Relaxed surfaces of MoRb2O4 (C2/m)

Miller indices refer to the conventional cell with roughly a = 12.7 Å, b = 6.2 Å, c = 7.8 Å, beta = 115.6°. A slab's termination, or an adsorbate's site, needn't be the most stable one. Unless it was free, the lattice is the bulk crystal's, which may come from another functional.

A (001) slab (4 Mo, 16 O and 8 Rb atoms), relaxed in r2SCAN+rVV10:
28
Lattice="6.141 0 0 -3.0705 6.3772 0 0 0 28.1813" pbc="T T F"
O 0 0.005 8.149
O 3.071 3.432 8.054
Rb 0 2.801 8.765
Rb 3.071 0.658 8.922
Mo 3.071 4.876 9.076
O -1.611 4.814 10.083
O 1.611 4.814 10.083
O 1.44 1.558 11.1
O 4.701 1.558 11.1
Mo 0 1.459 12.12
Rb 0 5.706 12.28
Rb 3.071 3.511 12.397
O 3.071 6.302 13.002
O 0 2.848 13.228
O 3.071 0.376 14.953
O 3.071 3.3 15.179
Rb 3.071 6.09 15.784
Rb 0 3.895 15.901
Mo 3.071 1.764 16.062
O 1.63 1.666 17.082
O 4.511 1.666 17.082
O -1.611 4.787 18.098
O 1.611 4.787 18.098
Mo 3.071 4.725 19.105
Rb 0 2.566 19.26
Rb 3.071 0.423 19.417
O 3.071 3.219 20.033
O 3.071 6.169 20.127

A (001) slab (4 Mo, 16 O and 8 Rb atoms), relaxed in r2SCAN+rVV10:
28
Lattice="6.141 0 0 -3.0705 6.3772 0 0 0 28.8525" pbc="T T F"
O -1.458 4.783 8.029
O 1.458 4.783 8.029
Mo 0 4.732 9
Rb 3.071 2.722 9.088
Rb 0 0.361 9.206
O 0 3.175 9.882
O 0 6.182 10.051
O 3.071 3.506 11.782
O 0 0.059 11.968
Rb 0 2.842 12.636
Rb 3.071 0.664 12.74
Mo 3.071 4.911 12.87
O -1.63 4.824 13.889
O 1.63 4.824 13.889
O 1.44 1.553 14.964
O 4.701 1.553 14.964
Mo 0 1.466 15.983
Rb 0 5.713 16.113
Rb 3.071 3.535 16.216
O 3.071 6.318 16.885
O 0 2.871 17.07
O 3.071 0.196 18.802
O 3.071 3.203 18.971
Rb 3.071 6.016 19.647
Rb 0 3.655 19.765
Mo 3.071 1.645 19.852
O 1.612 1.594 20.823
O 4.529 1.594 20.823

A (100) slab (4 Mo, 16 O and 8 Rb atoms), relaxed in r2SCAN+rVV10:
28
Lattice="6.141 0 0 0 7.6767 0 0 0 27.342" pbc="T T F"
Rb 0 3.236 8.059
O 3.071 2.698 8.682
O 1.64 5.093 9.368
O 4.501 5.093 9.368
Rb 3.071 0.078 9.694
Mo 3.071 4.126 9.735
O 0 1.495 10.097
O 3.071 3.731 11.47
Rb 0 4.841 11.705
Mo 0 0.872 11.752
O 1.446 7.554 11.993
O 4.695 7.554 11.993
O 0 2.225 12.897
Rb 3.071 1.813 13.627
Rb 3.071 5.864 13.715
O 0 5.452 14.445
O 1.446 0.122 15.349
O 4.695 0.122 15.349
Rb 0 2.836 15.637
Mo 0 6.804 15.59
O 3.071 3.946 15.872
O 0 6.181 17.245
Mo 3.071 3.551 17.607
Rb 3.071 7.599 17.648
O 1.64 2.583 17.974
O 4.501 2.583 17.974
O 3.071 4.979 18.66
Rb 0 4.441 19.283

A (20-1) slab (4 Mo, 16 O and 8 Rb atoms), relaxed in r2SCAN+rVV10:
28
Lattice="6.141 0 0 3.0705 7.7059 0 0 0 26.5795" pbc="T T F"
Rb 6.141 5.987 8.273
Rb 6.141 1.593 9.129
O 1.597 3.967 9.223
O 4.544 3.967 9.223
O 3.071 6.424 9.223
O 3.071 0.749 9.285
Mo 3.071 4.749 9.81
Mo 3.071 0.79 11.049
O 1.623 1.631 11.618
O 4.518 1.631 11.618
O 3.071 4.738 11.58
O 6.141 6.842 11.711
Rb 6.141 3.967 11.799
Rb 3.071 7.287 12.711
Rb 3.071 3.087 13.868
Rb 6.141 6.407 14.781
O 6.141 3.532 14.868
O 1.447 1.037 14.962
O 4.694 1.037 14.962
O 3.071 5.636 14.999
Mo 6.141 1.878 15.53
Mo 3.071 5.624 16.77
O 6.141 1.919 17.294
O 3.071 3.949 17.357
O 4.544 6.407 17.357
O 7.738 6.407 17.357
Rb 3.071 1.075 17.451
Rb 6.141 4.387 18.306

A (11-1) slab (6 Mo, 24 O and 12 Rb atoms), relaxed in r2SCAN+rVV10:
42
Lattice="7.0779 0 0 1.5727 8.1447 0 0 0 29.3812" pbc="T T F"
Rb 1.971 3.805 8.044
O 3.189 1.251 8.434
Rb 5.96 0.198 8.733
O 4.374 5.032 8.654
O 6.405 2.946 8.977
O 7.13 5.656 9.467
Mo 5.777 4.493 9.57
Mo 2.797 1.125 10.144
O 1.411 0.046 10.386
O 2.303 2.731 10.706
O 4.252 0.614 11.038
Rb 2.526 5.566 11.2
O 5.279 4.319 11.263
Rb 6.836 1.935 11.915
Rb 6.261 6.567 12.72
O 0.929 4.199 13.238
Rb 3.624 2.949 13.359
O 1.669 7.791 13.499
O 3.753 5.806 13.865
O 2.792 0.412 14.424
Mo 3.079 7.328 14.465
Mo 7.498 3.99 14.916
O 6.212 2.762 14.957
O 6.824 5.513 15.516
O 1.83 3.528 15.882
Rb 5.381 0.224 16.022
O 2.571 7.119 16.143
Rb 4.316 4.751 16.661
Rb 2.169 1.238 17.467
O 5.298 6.999 18.118
Rb 8.051 5.752 18.181
O 4.753 2.559 18.343
O 6.701 0.442 18.675
O 7.594 3.127 18.996
Mo 6.207 2.048 19.237
Mo 4.801 6.825 19.811
O 3.448 5.663 19.914
O 2.6 0.228 20.405
Rb 3.044 2.975 20.648
O 6.203 6.286 20.727
O 5.816 1.922 20.947
Rb 1.529 7.513 21.337

A (40-1) slab (8 Mo, 32 O and 16 Rb atoms), relaxed in r2SCAN+rVV10:
56
Lattice="6.141 0 0 3.0705 13.9984 0 0 0 29.9854" pbc="T T F"
Rb 6.141 5.528 8.062
O 3.071 4.943 8.24
Rb 3.071 2.228 8.56
O 6.141 3.001 9.161
Mo 3.071 5.65 9.875
O 1.634 6.655 10.046
O 4.507 6.655 10.046
O 1.468 0.776 10.237
O 4.673 0.776 10.237
Mo 6.141 1.74 10.426
O 3.071 4.38 11.118
Rb 6.141 12.469 11.125
Rb 3.071 8.921 11.493
O 3.071 11.671 11.658
O 6.141 2.5 12.021
Rb 6.141 5.352 11.995
O 6.141 9.95 12.491
Rb 3.071 1.767 12.571
Mo 3.071 12.497 13.214
O 4.513 13.516 13.335
O 7.769 13.516 13.335
O 4.692 7.626 13.414
O 7.59 7.626 13.414
Mo 6.141 8.622 13.652
Rb 3.071 5.339 14.267
O 3.071 11.336 14.57
O 6.141 4.682 14.69
Rb 6.141 1.841 14.778
Rb 6.141 12.125 15.208
O 6.141 9.284 15.295
O 3.071 2.63 15.416
Rb 3.071 8.628 15.719
Mo 6.141 5.345 16.334
O 1.449 6.341 16.572
O 4.692 6.341 16.572
O 1.628 0.45 16.65
O 4.513 0.45 16.65
Mo 3.071 1.469 16.771
Rb 3.071 12.2 17.414
O 6.141 4.016 17.494
Rb 6.141 8.614 17.99
O 6.141 11.466 17.964
O 3.071 2.295 18.327
Rb 3.071 5.045 18.493
Rb 6.141 1.497 18.86
O 3.071 9.587 18.867
Mo 6.141 12.226 19.559
O 4.673 13.19 19.749
O 7.609 13.19 19.749
O 1.634 7.311 19.94
O 4.507 7.311 19.94
Mo 3.071 8.317 20.111
O 6.141 10.965 20.825
Rb 3.071 11.738 21.425
O 3.071 9.024 21.746
Rb 6.141 8.438 21.924

A (11-2) slab (8 Mo, 32 O and 16 Rb atoms), relaxed in r2SCAN+rVV10 with the first 24 atoms held:
56
Lattice="7.0779 0 0 -1.0914 11.96 0 0 0 29.9838" pbc="T T F"
Rb 4.325 8.925 12.32
Mo 1.496 2.916 12.497
O 2.207 1.301 12.584
O 5.385 11.552 12.641
Rb 1.01 10.461 13.288
Rb 5.331 4.499 13.458
O 0.956 3.408 14.105
Mo 5.935 0.084 14.249
O 5.225 1.699 14.162
Rb 2.016 6.035 14.426
O 4.527 7.379 14.628
O 3.588 10.909 14.789
O 0.089 8.538 15.195
O 0.241 0.107 15.355
Rb 2.752 1.452 15.558
Mo 5.91 7.403 15.735
O -0.457 5.787 15.822
O 3.812 4.079 15.879
Rb 6.515 2.988 16.526
Rb 2.667 8.985 16.696
O 5.37 7.894 17.343
O 2.561 6.186 17.4
Mo 3.271 4.571 17.487
Rb -0.648 10.521 17.664
Rb -0.697 9.193 8.036
O 1.682 10.63 8.259
O 4.422 11.514 8.852
O 3.756 8.769 9.261
Mo 3.099 10.42 9.293
O 0.626 6.974 9.377
Rb 3.393 6.109 10.079
Rb 0.937 0.018 10.261
O -0.294 9.205 10.902
O 2.599 10.852 10.941
Mo 0.245 7.517 11.003
Rb 4.731 1.536 11.22
O 0.132 2.874 11.378
O 5.967 6.581 11.663
O 2.785 4.017 11.942
O 1.706 7.423 12.016
O 3.062 0.063 17.968
O 1.983 3.469 18.042
O 5.879 0.905 18.321
O 4.636 4.613 18.605
Rb 0.037 5.95 18.763
O 1.077 8.595 19.043
Mo 3.432 11.929 18.98
O 3.97 10.242 19.082
Rb 3.831 7.468 19.722
Rb 1.375 1.378 19.904
O 4.142 0.512 20.607
Mo 0.578 9.027 20.691
O -0.08 10.677 20.723
O 6.332 7.933 21.132
O 1.995 8.817 21.725
Rb 4.374 10.254 21.947

A (201) slab (6 Mo, 24 O and 12 Rb atoms), relaxed in r2SCAN+rVV10:
42
Lattice="6.141 0 0 -3.0705 11.8244 0 0 0 27.3164" pbc="T T F"
O 3.071 11.177 7.931
Rb 0 9.945 8.245
Rb 3.071 5.332 9.078
O -1.434 7.608 9.352
O 1.434 7.608 9.352
Mo 3.071 11.601 9.629
O 0 1.532 9.848
O 0 5.204 9.955
Mo 0 6.957 10.152
O -1.606 10.915 10.382
O 1.606 10.915 10.382
Rb 3.071 1.474 10.905
Rb 3.071 8.545 11.499
O 3.071 4.372 11.682
O 0 7.465 11.858
Rb 0 3.341 11.971
Rb 0 10.286 12.734
O 1.442 0.936 13.153
O 4.699 0.936 13.153
Mo 3.071 4.872 13.392
O 3.071 6.631 13.567
O 3.071 10.333 13.749
Mo 0 0.268 13.924
O 1.629 4.204 14.163
O 4.512 4.204 14.163
Rb 0 6.678 14.582
Rb 3.071 1.799 15.346
O 0 9.499 15.458
O 0 0.768 15.634
Rb 3.071 8.419 15.817
Rb 0 3.666 16.412
O 1.606 6.049 16.934
O 4.535 6.049 16.934
Mo 0 10.007 17.165
O 0 11.76 17.361
O 3.071 3.608 17.468
Mo 3.071 5.364 17.687
O -1.434 9.357 17.964
O 1.434 9.357 17.964
Rb 3.071 11.632 18.239
Rb 0 7.02 19.072
O 3.071 5.788 19.386

A (10-1) slab (6 Mo, 24 O and 12 Rb atoms), relaxed in r2SCAN+rVV10:
42
Lattice="6.141 0 0 0 11.8814 0 0 0 27.4126" pbc="T T F"
O 0 10.349 7.94
Rb 3.071 11.528 8.274
O 1.476 1.632 9.494
O 4.665 1.632 9.494
Rb 3.071 3.878 9.469
Mo 0 9.775 9.593
O 0 8.002 9.667
Mo 0 2.053 10.376
O 1.465 10.353 10.425
O 4.676 10.353 10.425
O 0 3.804 10.617
Rb 3.071 8.061 10.641
Rb 3.071 0.422 11.745
O 3.071 5.448 11.676
Rb 0 6.283 11.936
O 0 1.242 11.952
O 3.071 2.902 13.144
O 1.639 8.295 13.231
O 4.502 8.295 13.231
Rb 0 10.606 13.154
Mo 3.071 4.671 13.275
Mo 3.071 8.785 14.137
O 1.639 5.162 14.181
O 4.502 5.162 14.181
Rb 0 2.85 14.259
O 3.071 10.554 14.269
O 0 0.333 15.46
Rb 0 7.174 15.477
Rb 3.071 1.153 15.668
O 3.071 8.009 15.737
Rb 3.071 5.395 16.771
O 0 9.652 16.795
O 1.465 3.104 16.988
O 4.676 3.104 16.988
Mo 0 11.404 17.036
O 0 5.454 17.745
Mo 0 3.681 17.819
Rb 3.071 9.578 17.943
O 1.476 11.824 17.919
O 4.665 11.824 17.919
Rb 3.071 1.928 19.139
O 0 3.107 19.472
